Relaxed point defects in Ga3Se3As (Pc)

Each is one defect in a periodic cell, named by the atoms that it adds and removes. Nearby atoms may have rearranged, and its site needn't be the most stable one. Unless it was free, the lattice is the bulk crystal's, which may come from another functional.

One Se vacancy (As8Ga24Se23, charge +2), relaxed in r2SCAN+rVV10:
55
Lattice="4.5557 -7.83 6.3925 4.5557 7.83 6.3925 -4.4041 0 12.7182" pbc="T T T"
Ga 2.117 -0.987 3.136
As 2.347 -4.952 5.633
Se 2.475 -1.051 5.608
As 2.385 2.951 5.578
Ga 1.158 -2.98 6.377
Ga 1.692 0.923 6.617
Se 4.545 -0.923 8.689
Se 4.491 6.948 8.739
As 1.253 -2.937 8.794
Se 4.515 2.789 8.81
As 1.248 4.935 8.829
Se 4.522 -5.094 8.852
Se 1.268 0.905 8.933
Ga 3.609 -2.92 9.457
Ga -0.103 -1.073 9.594
Ga 6.692 -1.014 9.617
Ga 6.812 2.879 9.597
Ga 0.087 2.964 9.572
Ga 3.606 4.937 9.565
Se 3.51 -2.735 11.929
Se 3.441 0.919 11.892
Se 0.199 -0.951 12.023
As 0.157 2.909 11.995
Se 3.434 5.07 12.009
Se 6.983 -0.944 12.058
Ga -1.068 -2.899 12.737
Ga -1.168 0.984 12.735
Ga 2.51 2.903 12.733
Ga 5.778 -2.903 12.816
Ga 5.594 0.96 12.799
Ga 2.172 -4.378 12.954
Se 2.303 -0.994 15.012
Se 2.335 6.908 15.039
Se 2.313 -5.08 15.224
As -0.991 -2.951 15.172
Se -0.881 0.906 15.181
Se 2.329 2.781 15.185
As -0.951 4.896 15.169
Se 5.847 0.908 15.254
Ga -2.112 2.879 15.847
Ga 4.639 2.902 15.901
Ga 1.396 4.926 15.9
Ga 1.328 -2.882 16.002
Ga 4.44 -0.981 15.965
Se 1.26 -6.883 18.162
Se 1.242 0.95 18.196
Se 1.224 -2.791 18.43
Se 4.751 -0.921 18.406
As 4.621 2.898 18.35
Se 1.205 5.089 18.354
Ga 0.286 -4.97 19.099
Ga 3.553 -2.923 19.131
Ga 0.356 2.93 19.089
Ga 3.354 0.937 19.196
Se 3.657 0.909 21.614

One Se vacancy (As8Ga24Se23, charge -2), relaxed in r2SCAN+rVV10:
55
Lattice="4.5557 -7.83 6.3925 4.5557 7.83 6.3925 -4.4041 0 12.7182" pbc="T T T"
Se 0.009 -0.838 2.467
Ga 2.206 -1.046 3.293
Ga 2.293 2.929 3.289
As 2.38 -4.961 5.635
Se 2.631 -1.099 5.657
As 2.174 2.765 5.698
Ga 0.361 0.635 6.051
Ga 1.283 -2.922 6.359
Se -2.229 -0.883 8.708
Se 4.555 -0.862 8.69
Se 1.199 0.937 8.699
As 1.262 -2.891 8.804
Se 4.53 2.85 8.846
As 1.256 4.909 8.8
Se 4.529 -4.96 8.889
Ga 0.083 2.882 9.54
Ga 3.589 -2.791 9.628
Ga 6.699 -0.975 9.6
Ga -0.04 -0.935 9.571
Ga 3.587 4.988 9.586
Se -3.307 0.946 11.922
Se 3.454 0.969 11.89
As 0.248 -4.914 12.009
Se 3.428 -2.72 12.037
Se 0.175 -0.932 12.033
As 0.205 2.919 11.986
Se 3.485 5.082 12.045
Se 6.97 -0.942 12.052
Ga 2.822 -5.268 12.572
Ga -1.02 -2.971 12.692
Ga 5.726 -2.95 12.725
Ga -1.138 1.015 12.791
Ga 5.609 0.969 12.797
Ga 2.537 2.94 12.767
As -0.923 -2.933 15.126
Se 2.319 -0.899 15.115
Se 2.355 -4.997 15.19
Se -0.902 0.938 15.231
Se 5.854 0.93 15.247
Se 2.351 2.831 15.21
As -0.948 4.912 15.174
Ga 1.419 -2.922 15.926
Ga 1.385 4.969 15.932
Ga 4.493 -1.006 15.96
Ga 4.661 2.947 15.992
Se 1.194 0.973 18.245
Se 1.283 -2.778 18.403
Se 4.753 -0.89 18.409
Se 1.199 5.038 18.375
Ga 0.311 -4.909 19.147
Ga 3.587 -2.926 19.129
Ga 3.37 1.072 19.095
Ga 0.142 2.907 19.08
Se 3.641 0.947 21.565
Ga 2.445 2.935 22.306

One Se vacancy (As8Ga24Se23, charge -1, atomic moments summing to 0.7 μB), relaxed in r2SCAN+rVV10:
55
Lattice="4.5557 -7.83 6.3925 4.5557 7.83 6.3925 -4.4041 0 12.7182" pbc="T T T"
Se -0.03 -0.888 2.363
Ga 2.142 -1.012 3.243
Ga 2.306 2.928 3.25
As 2.369 -4.913 5.635
Se 2.348 -0.907 5.659
As 2.263 2.852 5.668
Ga 0.493 0.989 6.216
Ga 1.224 -2.899 6.372
Se -2.219 -0.898 8.693
Se 4.539 -0.895 8.693
Se 1.219 0.938 8.725
As 1.262 -2.908 8.813
Se 4.537 2.814 8.845
As 1.254 4.904 8.802
Se 4.542 -5.001 8.882
Ga 3.601 -2.842 9.608
Ga -0.046 -0.965 9.574
Ga 6.692 -0.976 9.597
Ga 0.08 2.896 9.56
Ga 3.588 4.956 9.573
Se 3.446 0.936 11.902
As 0.286 -4.954 12.013
Se 3.443 -2.825 12.038
Se 0.201 -0.931 12.027
Se 6.977 -0.918 12.044
As 0.167 2.915 11.997
Se 3.451 5.057 12.031
Ga 2.802 -5.247 12.652
Ga -0.96 -2.975 12.719
Ga 5.758 -2.913 12.741
Ga -1.158 0.993 12.774
Ga 5.609 0.993 12.789
Ga 2.509 2.912 12.757
Se 2.33 -0.922 15.084
Se 2.352 -5.028 15.187
As -0.935 -2.919 15.158
Se -0.904 0.927 15.217
Se 5.86 0.928 15.24
Se 2.354 2.809 15.207
As -0.942 4.919 15.176
Ga 1.411 -2.916 15.926
Ga 1.401 4.95 15.923
Ga 4.495 -1.005 15.955
Ga 4.662 2.924 15.987
Se 1.229 0.936 18.246
Se 1.234 -6.897 18.284
Se 1.244 -2.78 18.394
Se 4.766 -0.913 18.406
Se 1.26 5.012 18.374
Ga 0.302 -4.926 19.136
Ga 3.559 -2.914 19.134
Ga 3.399 1.034 19.115
Ga 0.228 2.886 19.092
Se 3.653 0.941 21.579
Ga 2.445 2.928 22.306

One As vacancy (As7Ga24Se24, charge +3), relaxed in r2SCAN+rVV10:
55
Lattice="4.5557 -7.83 6.3925 4.5557 7.83 6.3925 -4.4041 0 12.7182" pbc="T T T"
Ga 2.077 -0.985 3.221
As 2.373 -4.922 5.638
Se 2.356 -0.909 5.692
Ga 1.184 -2.957 6.384
Ga 0.618 0.474 6.617
Se 4.515 -0.918 8.635
Se 4.518 6.913 8.642
Se -2.166 -0.926 8.717
Se 4.531 -5.076 8.793
As 1.249 -2.959 8.811
Se 1.298 0.916 8.85
Se 4.538 2.765 8.834
As 1.247 4.872 8.866
Ga 3.608 -2.895 9.472
Ga 3.635 4.952 9.547
Ga 6.624 -0.965 9.602
Ga 0.016 2.886 9.568
Ga -0.03 -1.055 9.666
Se 3.482 -6.732 11.647
Se -3.292 0.896 11.82
Se 3.464 0.948 11.822
Se 3.32 -2.803 11.925
As 0.117 -4.912 12.005
As 0.151 2.92 11.994
Se 3.445 5.036 11.996
Se 0.277 -0.927 12.087
Se 6.951 -0.934 12.061
Ga -1.139 0.973 12.726
Ga 2.503 2.89 12.727
Ga 2.433 -4.935 12.791
Ga -0.978 -2.88 12.783
Ga 5.582 1.035 12.809
Ga 5.366 -2.424 12.983
Se 2.371 -0.936 15.049
Se 2.286 -5.082 15.207
As -0.961 -2.898 15.21
Se -0.876 0.917 15.238
Se 5.864 0.918 15.248
Se 2.334 2.745 15.175
As -0.914 4.974 15.205
Ga -2.102 2.931 15.383
Ga 1.401 -2.89 15.918
Ga 1.471 4.888 15.896
Ga 4.491 -0.98 16.03
Ga 4.629 2.886 15.962
Se 1.24 0.944 18.217
Se 1.247 -2.774 18.365
Se 1.24 5.095 18.365
Se 4.818 -0.925 18.46
Ga 0.327 -4.947 19.018
Ga 3.554 -2.901 19.122
Ga 3.424 0.957 19.172
Ga 0.842 2.939 19.274
Se 3.66 0.902 21.619
Ga 2.473 2.902 22.331

One As vacancy (As7Ga24Se24, charge -3), loosely relaxed in r2SCAN+rVV10:
55
Lattice="4.5557 -7.83 6.3925 4.5557 7.83 6.3925 -4.4041 0 12.7182" pbc="T T T"
Ga 2.122 -0.968 3.249
Ga 2.383 3.059 3.849
As 2.335 -4.908 5.635
Se -0.603 1.173 5.64
Se 2.408 -0.889 5.655
Ga 4.159 2.485 6.063
Ga 1.186 -2.851 6.334
Ga 1.618 1.75 6.554
Se 4.535 -0.915 8.7
Se 4.536 2.763 8.711
As 1.245 4.877 8.654
Se 4.53 6.869 8.686
As 1.23 -2.898 8.774
Se 4.633 -4.971 8.915
Se 1.35 0.956 9.009
Ga 3.569 4.864 9.456
Ga 3.576 -2.892 9.56
Ga -0.066 -0.951 9.554
Ga 6.702 -0.992 9.612
Ga 0.108 2.945 9.591
Ga 6.78 2.924 9.579
Se 3.443 0.929 11.919
Se 3.426 5.038 11.934
As 0.182 -4.946 11.98
Se 3.369 -2.694 11.998
Se 0.049 -0.981 12.024
Se 6.907 -1.02 12.047
As 0.118 2.904 12.024
Ga 5.769 -3.368 12.457
Ga 2.577 -4.87 12.717
Ga -1.134 -3.012 12.731
Ga 2.487 2.915 12.72
Ga 5.619 0.943 12.787
Ga -1.239 0.983 12.832
Se 2.346 -0.952 15.038
Se 2.333 6.934 15.04
Se 2.345 -5.03 15.183
As -0.982 -2.926 15.165
Se 5.864 0.931 15.246
Se -0.986 0.951 15.232
Se 2.336 2.836 15.166
As -0.971 4.909 15.185
Ga 1.374 -2.904 15.914
Ga 4.523 -1.059 15.92
Ga 4.64 2.927 15.932
Ga 1.348 4.989 15.919
Se 1.283 0.767 18.132
Se 1.183 -6.879 18.257
Se 1.102 4.767 18.332
Se 1.238 -2.814 18.372
Se 4.765 -0.934 18.388
Ga 3.368 0.98 19.126
Ga 0.272 -4.921 19.2
Ga 3.541 -2.915 19.164
Se 3.629 0.953 21.576

One As vacancy (As7Ga24Se24, charge +1), relaxed in r2SCAN+rVV10:
55
Lattice="4.5557 -7.83 6.3925 4.5557 7.83 6.3925 -4.4041 0 12.7182" pbc="T T T"
Ga 2.073 -0.916 3.244
Ga 2.102 3.186 3.611
As 2.376 -4.976 5.658
Se 2.35 -0.941 5.713
Ga 1.161 -2.999 6.379
Ga 0.642 0.487 6.619
As 1.302 4.774 8.517
Se -2.227 -0.886 8.734
Se 4.529 -0.883 8.669
Se 4.508 6.901 8.665
As 1.197 -2.924 8.819
Se 4.562 2.749 8.837
Se 4.499 -4.958 8.876
Se 1.283 0.879 8.868
Ga 3.536 -2.827 9.544
Ga 0.082 2.93 9.538
Ga 3.559 4.924 9.493
Ga 6.7 -0.949 9.558
Ga -0.106 -1.036 9.699
Se 3.47 -6.731 11.686
Se 3.434 0.949 11.817
Se -3.29 0.957 11.907
As 0.151 -4.887 11.98
Se 3.507 -2.764 12.004
Se 6.975 -1.005 11.986
As 0.155 2.924 11.983
Se 3.433 5.037 11.962
Se 0.207 -0.884 12.132
Ga 5.915 -3.27 12.287
Ga 5.59 0.892 12.738
Ga 2.498 2.904 12.719
Ga 2.482 -4.835 12.759
Ga -0.991 -2.878 12.784
Ga -1.184 1.081 12.918
Se 2.317 -0.904 15.087
Se 2.318 -5.044 15.189
As -0.974 -2.859 15.215
Se 5.848 0.895 15.187
Se 2.324 2.795 15.164
As -0.971 4.931 15.179
Se -1.052 1.105 15.439
Ga 4.534 -1.097 15.808
Ga 1.389 -2.885 15.925
Ga 4.628 2.881 15.934
Ga 1.372 4.932 15.88
Se 1.277 0.963 18.159
Se 4.807 -0.964 18.314
Se 1.237 -2.763 18.375
Se 1.22 5.085 18.375
Ga 3.548 -2.913 19.13
Ga 3.473 0.951 19.1
Ga 0.326 -4.902 19.151
Ga 0.82 2.919 19.266
Se 3.686 0.951 21.553
Ga 2.493 2.926 22.342

One As vacancy (As7Ga24Se24, charge -1), relaxed in r2SCAN+rVV10:
55
Lattice="4.5557 -7.83 6.3925 4.5557 7.83 6.3925 -4.4041 0 12.7182" pbc="T T T"
Se 0.009 -0.926 2.371
Ga 2.21 -1.079 3.154
Ga 2.05 2.543 3.64
As 2.346 -4.939 5.619
Se 2.46 -0.946 5.594
Ga 1.093 1.138 5.797
Ga 1.246 -2.906 6.402
Ga 4.304 3.343 6.511
Ga 1.943 4.612 6.45
Se 1.273 1.009 8.472
Se 4.445 -5.079 8.783
As 1.309 -2.886 8.842
Se 4.544 -0.926 8.758
As 1.316 4.944 8.844
Se 4.479 2.872 8.935
Ga -0.076 -0.926 9.411
Ga 0.168 2.92 9.509
Ga 3.676 -2.929 9.619
Ga 6.705 -1.07 9.641
Ga 6.811 2.9 9.578
Ga 3.594 4.995 9.736
Se 3.332 -7.014 11.847
Se 0.238 -0.893 11.894
Se 3.408 0.918 11.889
As 0.163 -4.91 11.978
As 0.185 2.937 11.975
Se 3.963 -3.068 12.066
Se 7.045 -0.889 12.056
Se 3.455 5.061 12.161
Ga 2.568 -4.984 12.733
Ga -0.96 -2.882 12.668
Ga -1.142 1.008 12.73
Ga 5.57 0.946 12.779
Ga 2.506 2.889 12.795
Se 2.284 -0.957 15.02
Se 2.262 6.887 15.014
As -0.908 -2.99 15.113
Se 2.389 -5.063 15.195
Se -0.905 0.871 15.166
Se 5.814 0.916 15.224
Se 2.334 2.801 15.245
As -1.071 4.687 15.369
Ga 1.417 -2.938 15.922
Ga 4.432 -1.001 15.937
Ga 4.654 2.949 15.941
Ga 1.323 4.942 15.974
Se 1.264 -6.869 18.194
Se 0.887 1.33 18.297
Se 1.219 -2.794 18.38
Se 4.506 -0.862 18.428
Se 1.289 5.225 18.406
Ga 0.291 -4.943 19.092
Ga 3.128 1.126 19.108
Ga 3.488 -2.979 19.26
Se 3.574 0.906 21.52

One As vacancy (As7Ga24Se24, charge -2, atomic moments summing to 0.6 μB), relaxed in r2SCAN+rVV10:
55
Lattice="4.5557 -7.83 6.3925 4.5557 7.83 6.3925 -4.4041 0 12.7182" pbc="T T T"
Ga 2.139 -0.961 3.221
Ga 2.074 3.066 3.771
As 2.338 -4.879 5.635
Se 2.486 -0.966 5.638
Se -0.456 1.273 5.595
Ga 1.148 -2.859 6.335
Ga 1.815 1.408 6.499
Ga 4.267 2.447 6.459
As 1.274 4.835 8.563
Se 4.549 -0.888 8.665
Se 4.537 6.887 8.696
As 1.176 -2.887 8.766
Se 4.465 -4.949 8.856
Se 4.534 2.74 8.93
Se 1.352 0.902 8.986
Ga 3.516 -2.821 9.527
Ga 3.552 4.909 9.489
Ga -0.139 -0.973 9.556
Ga 6.721 -0.975 9.576
Ga 0.139 2.921 9.55
As 0.224 -4.95 11.971
Se 3.388 -2.637 11.971
Se 0.022 -1.003 12.027
Se 6.965 -0.926 12.007
Se 3.437 0.932 11.954
As 0.143 2.9 11.994
Se 3.392 5.078 11.963
Ga 5.833 -3.214 12.323
Ga 2.647 -4.825 12.719
Ga -1.15 -3.043 12.72
Ga 2.488 2.926 12.742
Ga -1.229 1.006 12.843
Ga 5.627 0.977 12.775
Se 2.323 -0.94 15.031
As -0.962 -2.917 15.147
Se 2.227 6.892 15.123
Se 2.37 -5.039 15.161
Se 5.872 0.907 15.232
Se 2.332 2.804 15.187
As -1.03 4.855 15.199
Se -1.044 1.028 15.28
Ga 1.393 -2.91 15.902
Ga 4.519 -1.082 15.858
Ga 4.645 2.905 15.928
Ga 1.283 4.902 15.978
Se 1.261 0.818 18.164
Se 1.193 -6.847 18.262
Se 4.776 -0.945 18.343
Se 1.262 -2.791 18.355
Se 1.033 4.706 18.416
Ga 3.4 0.977 19.09
Ga 0.274 -4.879 19.159
Ga 3.563 -2.927 19.161
Se 3.652 0.96 21.54
Ga 2.44 2.931 22.314

One As vacancy (As7Ga24Se24, charge -4, atomic moments summing to 0.6 μB), relaxed in r2SCAN+rVV10:
55
Lattice="4.5557 -7.83 6.3925 4.5557 7.83 6.3925 -4.4041 0 12.7182" pbc="T T T"
Ga 2.154 -0.997 3.232
Ga 2.345 2.975 3.978
As 2.348 -4.913 5.615
Se 2.4 -0.932 5.64
Se -0.825 1.066 5.622
Ga 4.121 2.665 6.07
Ga 1.188 -2.879 6.329
Ga 1.494 1.66 6.349
Se -2.202 -0.899 8.612
Se 4.538 -0.926 8.727
Se 4.539 2.779 8.712
As 1.259 4.873 8.651
Se 4.537 6.877 8.72
As 1.233 -2.898 8.771
Se 4.615 -4.988 8.893
Se 1.323 0.953 8.919
Ga -0.054 -0.936 9.547
Ga 3.575 4.863 9.47
Ga 3.58 -2.916 9.565
Ga 6.715 -1.024 9.623
Ga 0.126 2.934 9.574
Ga 6.781 2.912 9.563
Se 3.444 0.931 11.921
Se 3.425 5.023 11.945
As 0.154 -4.934 11.983
Se 3.375 -2.739 12.003
Se 0.137 -0.938 12.008
As 0.127 2.916 12.014
Se 6.912 -0.994 12.055
Ga 5.831 -3.404 12.456
Ga 2.531 -4.897 12.709
Ga -1.071 -2.946 12.71
Ga 2.482 2.908 12.737
Ga -1.209 0.985 12.834
Ga 5.628 0.954 12.773
As -0.957 -2.944 15.15
Se 2.353 -0.937 15.065
Se 2.349 -5.014 15.192
Se -0.96 0.923 15.224
Se 5.858 0.936 15.235
Se 2.333 2.849 15.185
As -0.98 4.848 15.232
Ga 1.385 -2.894 15.933
Ga 4.538 -1.064 15.929
Ga 4.641 2.933 15.938
Ga 1.351 5.023 15.942
Se 1.227 0.835 18.192
Se 1.208 -6.87 18.262
Se 1.211 4.923 18.349
Se 1.251 -2.808 18.389
Se 4.757 -0.923 18.397
Ga 3.329 0.992 19.119
Ga 0.271 -4.92 19.202
Ga 3.556 -2.908 19.204
Se 3.628 0.936 21.569

One Ga vacancy (As8Ga23Se24, charge -3), loosely relaxed in r2SCAN+rVV10:
55
Lattice="4.5557 -7.83 6.3925 4.5557 7.83 6.3925 -4.4041 0 12.7182" pbc="T T T"
Ga 2.176 -0.954 3.173
As 2.366 2.934 5.262
As 2.361 -4.919 5.627
Se 2.378 -0.934 5.647
Se -1.108 0.917 5.579
Ga 1.125 1.13 6.334
Ga 1.189 -2.917 6.369
Se 4.53 6.902 8.727
As 1.263 -2.896 8.802
Se 4.541 -0.89 8.779
Se 1.287 0.937 8.839
Se 4.533 2.789 8.81
As 1.26 4.892 8.788
Se 4.618 -5.006 8.892
Ga 3.652 -2.953 9.509
Ga 3.602 4.923 9.547
Ga 6.753 -1.108 9.565
Ga -0.091 -0.989 9.552
Ga 0.095 2.915 9.599
Se 3.432 0.938 11.901
As 0.166 -4.914 11.985
Se 3.464 -2.797 11.998
Se 0.172 -0.936 11.991
As 0.12 2.912 12.031
Se 3.432 5.019 12
Se 6.946 -0.94 12.059
Ga 2.521 -4.912 12.737
Ga 5.814 -3.029 12.717
Ga -1.019 -2.924 12.73
Ga 5.603 0.982 12.779
Ga 2.463 2.892 12.767
Ga -1.198 0.972 12.884
Se 2.32 6.938 15.031
Se 2.322 -0.917 15.087
Se 2.344 -5.003 15.201
As -0.956 -2.947 15.169
Se -0.924 0.898 15.227
Se 5.847 0.933 15.237
Se 2.337 2.843 15.21
As -1.064 4.672 15.3
Ga 4.644 2.944 15.94
Ga 1.268 5.013 15.884
Ga 1.379 -2.881 15.973
Ga 4.489 -1.012 15.953
Se 1.243 -6.846 18.24
Se 1.236 0.95 18.242
Se 1.239 -2.803 18.41
Se 4.74 -0.932 18.404
Se 1.247 5.035 18.372
Ga 0.161 2.907 19.042
Ga 3.381 0.996 19.141
Ga 0.282 -4.939 19.249
Ga 3.541 -2.909 19.282
Se 3.652 0.912 21.582
Ga 2.433 2.889 22.303

One Ga vacancy (As8Ga23Se24, charge -2, atomic moments summing to 0.6 μB), loosely relaxed in r2SCAN+rVV10:
55
Lattice="4.5557 -7.83 6.3925 4.5557 7.83 6.3925 -4.4041 0 12.7182" pbc="T T T"
Ga 2.179 -0.937 3.166
As 2.407 2.963 5.285
Se 2.389 -0.932 5.638
As 2.356 -4.924 5.653
Ga 1.124 1.12 6.292
Ga 1.19 -2.909 6.367
Se 4.537 6.908 8.71
As 1.259 -2.926 8.802
Se 4.486 -0.854 8.776
Se 1.253 0.931 8.793
Se 4.545 2.795 8.836
As 1.267 4.883 8.797
Se 4.955 -4.794 8.883
Ga 3.626 -2.921 9.548
Ga -0.103 -1.011 9.546
Ga 6.664 -1.047 9.613
Ga 0.087 2.91 9.59
Ga 3.609 4.934 9.559
Se 3.468 -6.866 11.855
Se 3.414 0.939 11.894
As 0.155 -4.932 11.996
Se 3.456 -2.777 12.025
Se 0.172 -0.948 11.981
As 0.116 2.89 12.024
Se 3.433 5.036 12.011
Se 6.936 -0.927 12.073
Ga 2.513 -4.912 12.732
Ga 5.81 -3.021 12.733
Ga -1.017 -2.932 12.734
Ga 5.574 0.983 12.789
Ga 2.462 2.902 12.759
Ga -1.197 0.954 12.873
Se 2.292 6.867 15.019
Se 2.346 -0.928 15.087
Se 2.338 -5.031 15.189
As -0.959 -2.946 15.172
Se -0.889 0.9 15.214
Se 5.846 0.928 15.241
Se 2.323 2.801 15.207
As -1.12 4.743 15.286
Ga 1.382 -2.893 15.939
Ga 1.274 4.931 15.928
Ga 4.502 -1.033 15.978
Ga 4.629 2.922 15.954
Se 1.233 -6.875 18.248
Se 1.232 0.94 18.242
Se 1.206 -2.797 18.375
Se 4.725 -0.959 18.444
Se 1.241 5.042 18.392
Ga 0.193 2.901 19.074
Ga 0.286 -4.945 19.213
Ga 3.491 -2.951 19.231
Ga 3.367 0.98 19.159
Se 3.655 0.883 21.604
Ga 2.45 2.883 22.32

One interstitial Se atom (As8Ga24Se25, charge -2), loosely relaxed in r2SCAN+rVV10:
57
Lattice="4.5557 -7.83 6.3925 4.5557 7.83 6.3925 -4.4041 0 12.7182" pbc="T T T"
Se 0.065 -0.943 2.413
Ga 2.28 -1.004 3.23
As 2.353 -4.902 5.579
As 2.271 2.907 5.6
Se 2.477 -0.947 5.693
Se -1.22 0.603 6.04
Ga 1.229 -2.896 6.408
Ga 1.03 0.933 6.428
Se 5.566 -5.854 7.855
Se 4.624 -1.02 8.612
As 1.237 -2.812 8.834
Se 4.514 2.74 8.844
As 1.311 4.892 8.798
Se 1.323 0.916 8.903
Ga 0.078 2.915 9.548
Ga -0.161 -0.961 9.55
Ga 6.742 -1.024 9.599
Ga 3.646 4.905 9.588
Ga 3.519 -2.695 9.84
Se 3.83 -4.999 10.106
As 0.226 -4.905 11.936
Se 3.471 0.98 11.857
Se 0.057 -0.893 11.996
Se 7.04 -0.904 12.042
As 0.103 2.867 11.999
Se 3.463 5.018 12.026
Ga 2.729 -4.834 12.29
Se 3.404 -2.318 12.269
Ga -0.996 -2.944 12.695
Ga 5.7 -2.848 12.741
Ga 5.628 0.993 12.77
Ga -1.473 1.07 12.814
Ga 2.467 2.901 12.75
Se 2.462 -4.899 14.88
Se 2.286 6.743 14.925
As -0.903 -2.966 15.132
Se 2.352 -0.786 15.173
Se 5.891 0.921 15.208
Se 2.375 2.742 15.202
As -0.93 4.859 15.169
Se -0.573 0.751 15.284
Ga 1.494 -2.878 15.783
Ga 4.542 -1.01 15.922
Ga -1.937 2.764 15.89
Ga 4.696 2.955 15.911
Ga 1.395 4.865 15.961
Se 1.409 -6.872 17.443
Se 1.267 -2.787 18.227
Se 1.239 0.934 18.267
Se 4.758 -0.948 18.39
Se 1.218 4.994 18.408
Ga 0.382 -5.023 18.511
Ga 3.543 -2.942 19.113
Ga 3.43 1.019 19.07
Ga 0.214 2.872 19.118
Se 3.643 0.924 21.518
Ga 2.419 2.899 22.259

One interstitial Se atom (As8Ga24Se25, charge -1, atomic moments summing to 0.7 μB), relaxed in r2SCAN+rVV10:
57
Lattice="4.5557 -7.83 6.3925 4.5557 7.83 6.3925 -4.4041 0 12.7182" pbc="T T T"
Ga 2.221 -1.032 3.171
As 2.417 -4.917 5.54
As 2.275 2.905 5.513
Se 2.487 -0.923 5.621
Se -1.226 0.608 6.026
Ga 1.293 -2.907 6.352
Ga 1.035 0.952 6.38
Se 4.991 -5.71 8.216
Se 4.613 -0.989 8.619
Se 4.584 6.825 8.738
As 1.238 -2.812 8.781
Se 4.525 2.7 8.808
As 1.324 4.897 8.767
Se 1.335 0.919 8.856
Ga -0.172 -0.957 9.441
Ga 0.12 2.923 9.514
Ga 6.743 -1.026 9.584
Ga 3.655 4.848 9.567
Ga 3.445 -2.564 9.891
Se 3.779 -4.848 10.296
Se -3.113 0.927 11.404
Se 3.513 0.97 11.842
As 0.201 -4.921 11.943
Se 0.175 -0.979 11.894
Se 7.052 -0.925 12.02
As 0.209 2.905 11.957
Se 3.52 5.016 12.005
Se 3.387 -2.332 12.351
Ga 2.624 -4.858 12.549
Ga -1.012 -2.957 12.678
Ga 5.718 -2.868 12.712
Ga -1.126 0.956 12.674
Ga 2.55 2.906 12.748
Ga 5.672 0.992 12.751
Se 2.219 6.773 14.964
Se 2.406 -4.968 15.056
As -0.899 -2.961 15.112
Se -0.712 0.8 15.109
As -0.935 4.854 15.127
Se 2.338 -0.801 15.184
Se 5.92 0.922 15.192
Se 2.407 2.742 15.192
Ga 1.472 -2.874 15.833
Ga -2.024 2.786 15.764
Ga 4.551 -1.005 15.904
Ga 4.734 2.95 15.91
Ga 1.386 4.84 15.955
Se 1.235 0.917 18.214
Se 1.29 -2.764 18.278
Se 4.788 -0.941 18.361
Se 1.212 4.996 18.394
Ga 0.432 -4.969 18.697
Ga 3.589 -2.932 19.085
Ga 3.415 0.994 19.065
Ga 0.212 2.855 19.07
Se 3.679 0.907 21.523
Ga 2.438 2.884 22.223

One interstitial As atom (As9Ga24Se24, charge +1), loosely relaxed in r2SCAN+rVV10:
57
Lattice="4.5557 -7.83 6.3925 4.5557 7.83 6.3925 -4.4041 0 12.7182" pbc="T T T"
Ga 2.047 -0.939 3.227
Se -1.088 0.895 5.484
Se 2.394 -0.897 5.644
As 2.343 2.948 5.584
Ga 1.155 -2.871 6.344
Ga 1.048 1.029 6.403
Se -2.218 -0.82 8.616
Se 4.541 -0.843 8.636
Se 4.485 6.946 8.663
Se 4.551 -5.01 8.792
As 1.275 -2.789 8.759
Se 4.401 2.743 8.756
Se 1.316 1.027 8.86
Ga 3.641 -2.852 9.413
Ga 3.523 4.945 9.425
Ga -0.069 -0.889 9.545
Ga 6.664 2.891 9.531
Ga 0.022 3.009 9.51
Ga 6.67 -0.939 9.572
Se 3.485 -2.864 11.826
Se 3.427 5.012 11.907
As 0.167 -4.869 11.999
Se 0.161 -0.886 12.002
Se 6.943 -0.886 12.022
As 0.105 2.943 11.961
As 6.834 2.945 11.965
Se 3.306 0.755 12.557
Ga 2.507 -4.971 12.745
Ga -1.014 -2.889 12.744
Ga 5.739 -2.884 12.722
Ga -1.227 1.011 12.724
Ga 2.402 3.033 12.817
Ga 5.714 1.032 12.942
Se 2.495 -2.148 14.628
As 2.447 0.253 14.893
Se 2.294 -5.325 15.2
As -1.144 -2.938 15.176
As 5.721 -2.781 15.155
Se -0.96 0.946 15.168
Se 6.134 1.114 15.324
Se 2.426 3.087 15.258
Ga 4.514 -0.694 15.914
Ga -2.115 2.974 15.876
Ga 1.084 -3.322 16.037
Ga 4.779 3.047 15.967
Ga 1.351 5.154 15.993
Se 1.25 0.929 18.125
Se 1.189 -6.908 18.175
Se 1.157 -2.821 18.389
Se 4.698 -0.891 18.36
Se 1.211 5.079 18.428
Ga 0.273 2.888 19.01
Ga 0.23 -4.98 19.083
Ga 3.505 -2.885 19.096
Ga 3.377 1.037 19.108
As 3.602 -2.853 21.537
Se 3.606 0.99 21.553

One interstitial As atom (As9Ga24Se24, charge +3), loosely relaxed in r2SCAN+rVV10:
57
Lattice="4.5557 -7.83 6.3925 4.5557 7.83 6.3925 -4.4041 0 12.7182" pbc="T T T"
As 2.314 -4.902 5.63
As 2.374 2.91 5.657
Se 2.43 -0.916 5.764
Ga 1.169 -2.903 6.4
Ga 1.009 1.009 6.4
As 3.911 -7.306 7.545
Se 4.926 6.451 8.563
Se 4.633 -4.957 8.743
Se 4.563 -0.97 8.692
Se -2.228 -0.879 8.656
As 1.227 -2.9 8.83
Se 1.318 0.929 8.83
Se 4.551 2.75 8.82
As 1.212 4.927 8.835
Ga 6.741 -0.98 9.544
Ga -0.084 -0.956 9.568
Ga 0.092 2.885 9.551
Ga 3.517 -2.822 9.668
Ga 3.478 4.76 9.671
Se 3.476 -6.883 11.749
Se 3.358 1.006 11.747
As 0.151 -4.905 12.01
Se 0.205 -0.924 12.022
As 0.101 2.941 11.982
Se 3.432 -2.789 12.085
Se 6.855 -0.897 12.064
Se 3.409 5.105 12.057
Ga 2.496 -4.979 12.72
Ga -1.025 -2.903 12.717
Ga 2.453 2.926 12.748
Ga 5.741 -2.965 12.808
Ga 5.431 1.025 12.764
Ga -1.054 0.982 12.851
Se 2.365 -0.929 14.96
Se 2.357 -5.104 15.188
As -0.888 -2.955 15.152
Se 5.767 0.932 15.205
Se 2.339 2.777 15.18
As -0.92 4.922 15.155
Se -0.761 0.974 15.268
Ga 1.474 -2.922 15.804
Ga 1.439 4.942 15.86
Ga 4.438 -0.994 16.016
Ga -2.028 2.936 15.963
Ga 4.617 2.961 15.988
Ga -1.932 -0.977 16.088
Se 1.279 -2.64 18.251
Se 1.248 0.906 18.264
Se 1.247 5.036 18.296
Se 1.178 -6.866 18.421
Se 4.793 -0.909 18.427
Ga 0.272 -4.644 19.002
Ga 3.544 -2.87 19.123
Ga 0.332 2.9 19.08
Ga 3.403 0.999 19.152
Se 3.686 0.942 21.608
Ga 2.443 2.909 22.304
